Relaxed structures from a DFT study of Zn on Ga's site at the As core of the 90° Shockley partial in GaAs (F-43m)

They can include metastable forms and reference structures, such as a clean host or a free molecule. Learned potentials proposed many of the starting structures, and made any amorphous part.

The defect in the dipole's cell (As288Ga287Zn, charge +1), relaxed in r2SCAN:
576
Lattice="19.6274 -19.6999 0.0151 21.968 19.6999 -0.0305 0 0 16.0337" pbc="T T T"
Ga 22.718 -15.988 0.008
As 22.62 -13.534 0.006
Ga 17.99 -12.713 0.009
As 10.98 -10.255 0.02
As 17.965 -10.251 0.007
As 24.878 -10.231 0.001
Ga 20.284 -9.433 0.005
As 20.322 -6.974 0.006
As 27.207 -6.982 0.002
Ga 22.64 -6.15 0.003
Ga 29.513 -6.184 0.019
Ga 8.6 -6.127 0.014
Ga 15.701 -6.145 0.001
As 8.509 -3.663 0.016
As 15.825 -3.686 -0.001
As 22.763 -3.69 0.001
As 29.582 -3.73 0.012
Ga 3.814 -2.872 0.009
Ga 18.186 -2.872 0.003
Ga 25.086 -2.859 -0.007
As 18.522 -0.425 0.002
Ga 1.111 0.421 0.007
As 35.427 2.809 -0.012
As 21.143 2.872 -0.004
As 14.352 3.001 -0.004
Ga 23.479 3.707 -0.008
Ga 37.732 3.7 -0.019
Ga 16.643 3.754 -0.002
As 30.597 6.115 0.033
As 16.71 6.187 0.007
As 23.586 6.162 -0.004
Ga 19.008 6.992 -0.002
Ga 25.918 6.972 -0.001
Ga 32.936 6.953 -0.006
As 12.133 9.415 -0.01
As 19.026 9.437 0.002
As 25.951 9.436 -0.004
Ga 14.431 10.213 0.027
Ga 21.324 10.264 -0.007
Ga 28.276 10.257 0.007
As 21.284 12.719 -0.012
As 28.25 12.725 -0.009
Ga 16.691 13.464 -0.009
Ga 23.587 13.541 -0.015
As 23.477 15.998 -0.026
Ga 18.849 16.797 -0.023
As 3.465 -0.417 0.06
Ga 7.895 0.425 0.067
Ga 30.601 3.629 0.054
As 14.404 12.648 0.067
Ga 31.895 -2.967 0.226
Ga 13.896 0.618 0.247
As 32.462 -0.59 0.728
Ga 11.624 0.618 1.329
As 34.742 -0.629 1.743
Ga 12.176 -6.063 1.946
As 12.235 -3.575 1.861
As 28.799 -0.473 1.942
Ga 24.33 0.425 1.926
As 10.964 2.936 1.903
As 16.976 -16.82 2.003
Ga 19.277 -15.984 2.009
As 19.165 -13.532 2.009
As 26.041 -13.5 1.99
Ga 14.463 -12.753 2.011
Ga 21.468 -12.71 2.007
As 14.464 -10.267 2.008
As 21.437 -10.256 2.007
As 28.306 -10.253 1.993
Ga 30.616 -9.5 2.004
Ga 9.817 -9.399 2.027
Ga 16.796 -9.438 2.013
Ga 23.738 -9.429 2.007
As 30.609 -7.076 2.009
As 16.839 -6.968 2.018
As 23.769 -6.978 2.006
As 9.829 -6.904 2.015
Ga 19.175 -6.155 2.012
Ga 26.075 -6.169 2.001
As 5.025 -3.674 2.022
As 19.303 -3.693 2.018
As 26.169 -3.715 1.998
Ga 35.111 -3.043 2.011
Ga 21.643 -2.859 2.002
Ga 28.476 -2.927 2.007
Ga 14.672 -2.823 1.983
As 21.968 -0.411 1.983
Ga 17.484 0.427 2.024
Ga 39.277 0.429 1.963
As 4.234 2.876 1.998
As 17.714 2.877 2.004
As 24.638 2.872 1.985
Ga 34.142 3.554 1.996
Ga 20.025 3.703 2.001
Ga 27.017 3.663 1.988
Ga 6.486 3.765 1.962
Ga 13.212 3.825 1.977
As 27.09 6.136 1.998
As 34.097 6.063 1.989
As 13.268 6.241 2.006
As 20.13 6.156 2.002
Ga 29.437 6.945 2.039
Ga 8.7 7.018 1.951
Ga 15.577 6.988 2.012
Ga 22.441 6.986 2
As 15.581 9.421 2.026
As 22.475 9.444 1.999
As 29.461 9.434 2.014
Ga 17.875 10.24 2.008
Ga 24.791 10.267 1.999
As 17.835 12.685 2.006
As 24.764 12.73 1.993
Ga 20.12 13.523 1.994
Ga 27.081 13.562 1.998
As 20.009 15.976 1.981
Ga 22.288 16.813 1.977
As 21.975 19.272 1.977
Ga 32.896 -6.298 2.117
Ga 7.345 -2.808 2.059
As 15.18 -0.403 2.065
Ga 4.637 0.432 2.055
As 31.699 2.764 2.124
As 32.858 -3.875 2.24
As 7.026 -0.351 2.198
Ga 31.061 0.368 2.454
As 11.756 -0.367 3.666
Ga 11.171 -2.767 3.917
As 38.085 -0.432 3.911
Ga 27.65 0.403 3.894
Ga 35.691 0.403 3.865
Ga 9.855 3.814 3.935
As 9.844 6.24 3.949
As 20.435 -16.822 4.013
Ga 22.722 -15.985 4.015
As 15.672 -13.547 4.011
As 22.613 -13.538 4.012
Ga 17.991 -12.72 4.012
Ga 24.903 -12.714 4.008
As 10.981 -10.269 4.024
As 17.968 -10.26 4.012
As 24.863 -10.271 4.009
Ga 27.159 -9.472 4.001
Ga 13.302 -9.397 4.004
Ga 20.286 -9.44 4.011
As 20.326 -6.982 4.011
As 27.159 -7.041 4.007
As 13.323 -6.905 3.984
Ga 29.47 -6.328 4.012
Ga 22.64 -6.152 4.008
Ga 15.679 -6.117 4.019
Ga 8.673 -6.02 4.025
As 29.46 -3.915 4
As 36.243 -3.775 4.033
As 22.759 -3.697 4.004
As 15.774 -3.647 4.03
As 8.694 -3.507 4.027
Ga 3.789 -2.884 4.015
Ga 18.157 -2.853 4.017
Ga 25.077 -2.875 3.998
As 3.455 -0.426 4.015
As 25.345 -0.422 3.97
Ga 1.128 0.426 3.992
Ga 20.865 0.424 4.014
As 28.151 2.827 4.02
As 35.413 2.848 3.987
As 14.289 2.883 3.965
As 21.153 2.872 4.002
As 7.572 2.995 3.987
Ga 16.588 3.695 4.005
Ga 23.49 3.702 3.992
Ga 37.746 3.693 3.972
As 16.683 6.146 4.014
As 23.597 6.163 3.999
Ga 32.94 6.933 4.002
Ga 12.137 7.024 4.007
Ga 18.987 6.964 4.006
Ga 25.93 6.982 3.998
As 12.129 9.448 4.012
As 19.015 9.414 4.007
As 25.971 9.454 3.999
Ga 14.442 10.196 4.041
Ga 21.313 10.25 4.004
Ga 28.301 10.295 4.009
As 21.276 12.706 3.998
As 28.306 12.782 3.997
Ga 16.693 13.478 4.02
Ga 23.577 13.529 3.994
As 23.461 15.986 3.984
Ga 18.855 16.816 3.978
As 18.506 -0.407 4.065
Ga 14.058 0.42 4.058
Ga 30.578 3.604 4.121
As 30.595 6.094 4.069
As 14.425 12.621 4.081
Ga 31.673 -3.043 4.242
Ga 8.052 0.61 4.261
As 31.148 -0.641 4.78
Ga 10.32 0.613 5.35
As 28.842 -0.623 5.763
As 34.783 -0.485 5.923
Ga 39.25 0.419 5.922
As 10.943 2.931 5.916
As 16.957 -16.827 6.012
Ga 19.265 -15.994 6.016
As 19.156 -13.54 6.02
As 26.041 -13.498 6.025
Ga 14.503 -12.709 6.016
Ga 21.461 -12.719 6.019
As 21.428 -10.265 6.018
As 28.308 -10.254 6.005
As 14.482 -10.239 6.005
Ga 30.611 -9.478 6.033
Ga 9.818 -9.406 6.028
Ga 16.812 -9.427 6.014
Ga 23.729 -9.44 6.012
As 30.605 -7.051 6.04
As 16.851 -6.965 6.01
As 23.754 -6.992 6.015
As 9.829 -6.911 6.026
Ga 19.185 -6.153 6.013
Ga 26.06 -6.201 6.013
Ga 12.173 -6.065 6.008
As 26.126 -3.756 6.013
As 5.004 -3.699 6.012
As 19.311 -3.696 6.01
As 12.226 -3.571 6.003
Ga 28.427 -3.028 5.989
Ga 21.649 -2.865 6.01
Ga 35.081 -2.947 6.016
Ga 7.316 -2.83 6.013
As 21.972 -0.417 6.013
Ga 4.485 0.435 6.038
Ga 24.298 0.438 5.993
As 4.23 2.887 6.006
As 17.696 2.868 6.012
As 24.619 2.881 6.006
Ga 13.234 3.729 5.975
Ga 20.018 3.691 6.004
Ga 26.981 3.694 5.998
Ga 34.236 3.679 6.033
Ga 6.495 3.766 6.018
As 20.125 6.148 6.009
As 34.152 6.144 6.008
As 13.257 6.172 5.996
As 27.078 6.156 6.011
Ga 8.705 7.012 5.969
Ga 15.558 6.965 6.021
Ga 22.439 6.975 6.003
Ga 29.424 6.964 6.046
As 15.577 9.403 6.041
As 22.473 9.434 6.005
As 29.457 9.445 6.02
Ga 17.873 10.221 6.013
Ga 24.788 10.254 6.002
As 17.844 12.664 6.011
As 24.756 12.716 5.996
Ga 20.121 13.527 6
Ga 27.071 13.542 5.994
As 20.011 15.985 5.987
Ga 22.291 16.822 5.987
As 21.982 19.283 5.96
Ga 32.903 -6.289 6.094
Ga 14.637 -2.794 6.057
As 6.78 -0.41 6.096
Ga 17.33 0.426 6.067
As 31.908 2.818 6.148
As 32.868 -3.858 6.174
As 14.931 -0.342 6.195
Ga 32.553 0.434 6.465
As 10.189 -0.396 7.672
Ga 10.828 -2.794 7.918
As 25.494 -0.42 7.936
Ga 27.893 0.415 7.896
Ga 35.929 0.382 7.885
Ga 9.87 3.782 7.933
As 20.43 -16.823 8.022
Ga 22.719 -15.988 8.026
As 15.675 -13.535 8.026
As 22.62 -13.534 8.023
Ga 17.993 -12.711 8.026
Ga 24.901 -12.673 8.017
As 10.98 -10.261 8.037
As 17.966 -10.251 8.024
As 24.877 -10.232 8.018
Ga 13.311 -9.424 8.015
Ga 20.284 -9.433 8.022
Ga 27.181 -9.431 8.01
As 20.321 -6.974 8.023
As 27.203 -6.986 8.019
As 13.352 -6.947 7.992
Ga 22.64 -6.151 8.02
Ga 29.508 -6.195 8.038
Ga 8.6 -6.127 8.03
Ga 15.7 -6.146 8.018
As 36.23 -3.796 8.005
As 8.509 -3.663 8.033
As 15.824 -3.687 8.016
As 22.76 -3.691 8.018
As 29.565 -3.74 8.033
Ga 3.815 -2.871 8.026
Ga 18.186 -2.872 8.02
Ga 25.082 -2.862 8.012
As 18.521 -0.426 8.018
As 38.232 -0.44 7.961
Ga 1.115 0.422 8.023
Ga 20.848 0.425 8.001
As 35.442 2.819 8.02
As 7.623 2.892 8.001
As 21.142 2.871 8.012
As 28.185 2.854 7.981
As 14.352 3.001 8.013
Ga 23.477 3.707 8.009
Ga 37.75 3.705 8.003
Ga 16.643 3.754 8.015
As 30.6 6.099 8.045
As 9.838 6.212 7.968
As 16.71 6.186 8.025
As 23.584 6.163 8.013
Ga 32.938 6.946 8.017
Ga 12.138 6.987 7.998
Ga 19.008 6.991 8.015
Ga 25.916 6.973 8.016
As 12.133 9.414 8.008
As 19.027 9.435 8.019
As 25.95 9.436 8.012
Ga 14.432 10.209 8.045
Ga 21.325 10.263 8.009
Ga 28.276 10.258 8.023
As 21.286 12.718 8.005
As 28.25 12.726 8.007
Ga 16.691 13.464 8.007
Ga 23.588 13.54 8.002
As 23.479 15.998 7.991
Ga 18.851 16.795 7.994
As 3.468 -0.416 8.076
Ga 7.896 0.426 8.085
Ga 30.594 3.609 8.106
As 14.405 12.645 8.089
Ga 31.88 -3.013 8.237
Ga 13.897 0.618 8.264
As 32.432 -0.623 8.748
Ga 11.624 0.618 9.347
As 34.728 -0.618 9.767
As 12.235 -3.575 9.878
Ga 24.322 0.427 9.948
As 10.964 2.936 9.921
As 16.978 -16.819 10.027
Ga 19.279 -15.984 10.029
As 19.166 -13.532 10.027
As 26.041 -13.5 10.007
Ga 14.463 -12.753 10.032
Ga 21.468 -12.71 10.025
As 14.464 -10.267 10.026
As 21.436 -10.257 10.024
As 28.306 -10.254 10.01
Ga 30.616 -9.501 10.021
Ga 9.817 -9.399 10.044
Ga 16.796 -9.438 10.031
Ga 23.738 -9.429 10.025
As 30.607 -7.078 10.028
As 16.838 -6.968 10.036
As 23.767 -6.979 10.023
As 9.829 -6.904 10.031
Ga 19.175 -6.155 10.029
Ga 26.073 -6.171 10.02
Ga 12.176 -6.064 9.963
As 5.026 -3.674 10.039
As 19.302 -3.693 10.035
As 26.165 -3.716 10.015
Ga 35.104 -3.037 10.026
Ga 21.641 -2.86 10.02
Ga 28.471 -2.93 10.035
Ga 14.673 -2.823 10
As 28.785 -0.476 9.957
As 21.964 -0.411 9.999
Ga 17.485 0.427 10.041
Ga 39.283 0.43 9.98
As 4.234 2.876 10.015
As 17.714 2.877 10.021
As 24.637 2.873 10.002
Ga 34.144 3.553 10.031
Ga 20.025 3.702 10.019
Ga 27.016 3.666 10.016
Ga 6.486 3.765 9.979
Ga 13.212 3.825 9.994
As 27.089 6.138 10.014
As 34.098 6.062 10.013
As 13.268 6.241 10.023
As 20.13 6.155 10.02
Ga 8.7 7.018 9.968
Ga 15.577 6.988 10.03
Ga 22.441 6.986 10.018
As 15.581 9.421 10.046
As 22.475 9.444 10.016
As 29.462 9.433 10.025
Ga 17.875 10.239 10.024
Ga 24.791 10.267 10.016
As 17.836 12.684 10.021
As 24.764 12.73 10.009
Ga 20.121 13.522 10.01
Ga 27.081 13.562 10.014
As 20.011 15.975 9.997
Ga 22.29 16.813 9.992
As 21.978 19.271 9.99
Ga 32.893 -6.294 10.136
Ga 7.345 -2.808 10.076
As 15.18 -0.404 10.082
Ga 4.638 0.432 10.073
Ga 29.438 6.945 10.053
As 7.027 -0.351 10.215
As 31.7 2.759 10.159
As 32.851 -3.869 10.265
Ga 31.033 0.368 10.502
As 11.757 -0.367 11.684
Ga 11.171 -2.767 11.934
As 38.092 -0.434 11.92
Ga 27.647 0.405 11.916
Ga 35.698 0.394 11.932
As 20.435 -16.823 12.032
Ga 22.721 -15.986 12.033
As 15.67 -13.548 12.031
As 22.613 -13.539 12.03
Ga 17.99 -12.721 12.029
Ga 24.902 -12.714 12.026
As 10.981 -10.265 12.04
As 17.968 -10.261 12.03
As 24.863 -10.271 12.027
Ga 27.158 -9.472 12.018
Ga 13.302 -9.395 12.021
Ga 20.285 -9.44 12.028
As 20.326 -6.982 12.028
As 27.158 -7.042 12.024
As 13.323 -6.903 12.001
Ga 29.469 -6.326 12.031
Ga 22.64 -6.152 12.026
Ga 15.679 -6.116 12.037
Ga 8.673 -6.019 12.041
As 29.467 -3.918 12.02
As 36.242 -3.776 12.045
As 22.759 -3.697 12.022
As 15.775 -3.646 12.047
As 8.694 -3.506 12.044
Ga 3.789 -2.884 12.032
Ga 18.157 -2.853 12.034
Ga 25.077 -2.874 12.017
As 3.454 -0.427 12.031
As 25.342 -0.421 11.987
Ga 1.128 0.426 12.008
Ga 20.865 0.424 12.034
As 28.157 2.83 12.036
As 35.404 2.842 12.021
As 14.29 2.883 11.982
As 21.153 2.873 12.019
As 7.571 2.995 12.005
Ga 16.588 3.695 12.022
Ga 23.49 3.702 12.011
Ga 37.735 3.69 11.994
Ga 9.855 3.814 11.952
As 16.684 6.145 12.032
As 9.844 6.24 11.966
As 23.598 6.164 12.016
Ga 32.937 6.939 12.024
Ga 12.137 7.025 12.024
Ga 18.987 6.965 12.023
Ga 25.931 6.983 12.017
As 12.129 9.449 12.029
As 19.015 9.415 12.024
As 25.971 9.455 12.015
Ga 21.314 10.25 12.02
Ga 28.302 10.295 12.023
As 21.276 12.706 12.015
As 28.306 12.781 12.012
Ga 16.692 13.481 12.032
Ga 23.577 13.529 12.01
As 23.46 15.986 12
Ga 18.853 16.815 11.992
As 18.506 -0.407 12.083
Ga 14.059 0.42 12.075
As 30.591 6.106 12.078
Ga 14.44 10.203 12.058
As 14.422 12.629 12.101
Ga 30.59 3.621 12.167
Ga 31.664 -2.999 12.26
Ga 8.052 0.61 12.278
As 31.19 -0.612 12.808
Ga 10.319 0.612 13.366
As 28.862 -0.626 13.759
As 34.752 -0.505 13.942
Ga 39.248 0.415 13.94
As 10.943 2.931 13.933
As 16.953 -16.83 14.03
Ga 19.261 -15.996 14.034
As 19.155 -13.541 14.037
As 26.041 -13.498 14.042
Ga 14.498 -12.706 14.034
Ga 21.46 -12.72 14.036
As 21.428 -10.265 14.035
As 28.309 -10.252 14.023
As 14.483 -10.236 14.022
Ga 9.818 -9.403 14.045
Ga 16.812 -9.426 14.031
Ga 23.729 -9.44 14.029
As 16.852 -6.964 14.027
As 23.754 -6.992 14.032
As 9.829 -6.908 14.043
Ga 19.185 -6.152 14.03
Ga 26.06 -6.199 14.03
Ga 12.173 -6.064 14.024
As 26.13 -3.756 14.029
As 5.004 -3.7 14.029
As 19.311 -3.695 14.027
As 12.226 -3.57 14.02
Ga 28.432 -3.022 14.003
Ga 21.65 -2.864 14.028
Ga 35.092 -2.93 14.029
Ga 7.315 -2.83 14.029
As 21.975 -0.417 14.032
Ga 24.303 0.437 14.014
As 4.231 2.887 14.024
As 17.697 2.868 14.029
As 24.62 2.881 14.023
Ga 13.234 3.73 13.992
Ga 20.019 3.691 14.022
Ga 26.984 3.691 14.014
Ga 34.182 3.678 14.05
Ga 6.495 3.766 14.035
As 20.126 6.149 14.026
As 34.151 6.149 14.025
As 13.257 6.172 14.013
As 27.08 6.156 14.027
Ga 8.705 7.013 13.986
Ga 15.558 6.967 14.037
Ga 22.44 6.976 14.02
As 22.473 9.435 14.022
As 29.456 9.449 14.036
Ga 17.873 10.223 14.028
Ga 24.789 10.254 14.019
As 17.842 12.666 14.026
As 24.756 12.716 14.013
Ga 20.119 13.528 14.017
Ga 27.071 13.541 14.011
As 20.008 15.985 14.003
Ga 22.289 16.822 14.003
As 21.981 19.282 13.976
Ga 30.612 -9.474 14.05
As 30.607 -7.048 14.057
Ga 32.899 -6.264 14.112
Ga 14.638 -2.793 14.074
As 6.778 -0.41 14.113
Ga 4.483 0.435 14.056
Ga 17.331 0.426 14.085
Ga 29.425 6.97 14.062
As 15.576 9.405 14.057
As 32.87 -3.837 14.189
As 14.932 -0.341 14.212
As 31.874 2.81 14.154
Zn 32.564 0.476 14.502
As 10.189 -0.396 15.688
Ga 10.827 -2.793 15.935
Ga 27.921 0.411 15.891
Ga 35.921 0.366 15.871
Ga 9.87 3.783 15.95
As 20.43 -16.824 16.038
As 15.672 -13.538 16.04
Ga 24.901 -12.672 16.034
Ga 13.311 -9.421 16.031
Ga 27.183 -9.428 16.026
As 13.353 -6.945 16.009
As 36.23 -3.801 16.02
As 25.511 -0.419 15.953
As 38.232 -0.441 15.979
Ga 20.85 0.425 16.019
As 7.623 2.892 16.018
As 28.192 2.855 15.994
As 9.838 6.212 15.985
Ga 12.138 6.988 16.015
